Relaxed crystal structures

MnV4O12 (C2), relaxed in r2SCAN+U:
{"group": "C2", "cell": {"a": 9.809, "b": 8.482, "c": 5.883, "beta": 109.69}, "sites": [["Mn", "2a", 0, 0.0056, 0], ["V", "4c", 0.1993, 0.6686, 0.983], ["V", "4c", 0.2201, 0.4902, 0.5095], ["O", "4c", 0.0997, 0.0054, 0.3308], ["O", "4c", 0.1208, 0.1702, 0.9538], ["O", "4c", 0.1307, 0.5763, 0.7022], ["O", "4c", 0.1318, 0.8544, 0.9602], ["O", "4c", 0.156, 0.5621, 0.2002], ["O", "4c", 0.1826, 0.3075, 0.4928]]}

MnSb4O12 (P1), relaxed in r2SCAN+U:
{"group": "P1", "cell": {"a": 4.995, "b": 5.426, "c": 7.442, "alpha": 95.66, "beta": 90.75, "gamma": 90.9}, "sites": [["Mn", "1a", -0.0003, 0.0006, 0.0001], ["Sb", "1a", 0.0006, 0.3882, 0.3203], ["Sb", "1a", 0.4939, 0.8562, 0.7846], ["Sb", "1a", 0.5072, 0.8647, 0.3096], ["Sb", "1a", 0.9879, 0.3901, 0.789], ["O", "1a", 0.1522, 0.379, 0.562], ["O", "1a", 0.1692, 0.7032, 0.8907], ["O", "1a", 0.1744, 0.05, 0.2238], ["O", "1a", 0.285, 0.1589, 0.8849], ["O", "1a", 0.3128, 0.5575, 0.2323], ["O", "1a", 0.3544, 0.8856, 0.5512], ["O", "1a", 0.6519, 0.5333, 0.7379], ["O", "1a", 0.661, 0.8595, 0.0447], ["O", "1a", 0.6871, 0.185, 0.3682], ["O", "1a", 0.8226, 0.6941, 0.3755], ["O", "1a", 0.8353, 0.0385, 0.7666], ["O", "1a", 0.8841, 0.3243, 0.047]]}

MnSb4O12 (P2), relaxed in r2SCAN+U:
{"group": "P2", "cell": {"a": 4.663, "b": 8.737, "c": 5.133, "beta": 90.21}, "sites": [["Mn", "1a", 0, 0.7284, 0], ["Sb", "1a", 0, 0.1061, 0], ["Sb", "1b", 0, 0.9185, 0.5], ["Sb", "1c", 0.5, 0.3976, 0], ["Sb", "1d", 0.5, 0.5959, 0.5], ["O", "2e", 0.2235, 0.0689, 0.313], ["O", "2e", 0.2064, 0.8954, 0.8371], ["O", "2e", 0.2521, 0.2492, 0.8401], ["O", "2e", 0.2867, 0.4407, 0.3108], ["O", "2e", 0.2573, 0.5886, 0.83], ["O", "2e", 0.2314, 0.7488, 0.3262]]}
